Relaxed structures from a DFT study of a free-standing 0.91 nm thick (110) film of WSi2 (I4/mmm); 4 atomic layers

They can include metastable forms, forms that only their symmetry keeps from distorting, and reference structures, such as a clean host or a free molecule. Many lattices were held, and may come from another functional.

A film (8 Si and 4 W atoms), relaxed in r2SCAN:
12
Lattice="4.5148 0 0 2.227 3.9273 0 0 0 21.8" pbc="T T F"
Si 1.084 0.631 7.442
Si 5.658 3.296 7.442
W 3.371 1.964 7.617
Si 2.251 1.311 9.749
Si 4.491 2.616 9.749
W 0 0 9.779
W 3.371 1.964 12.021
Si 1.12 0.652 12.051
Si 5.622 3.275 12.051
W 0 0 14.183
Si 2.287 1.332 14.358
Si 4.455 2.595 14.358
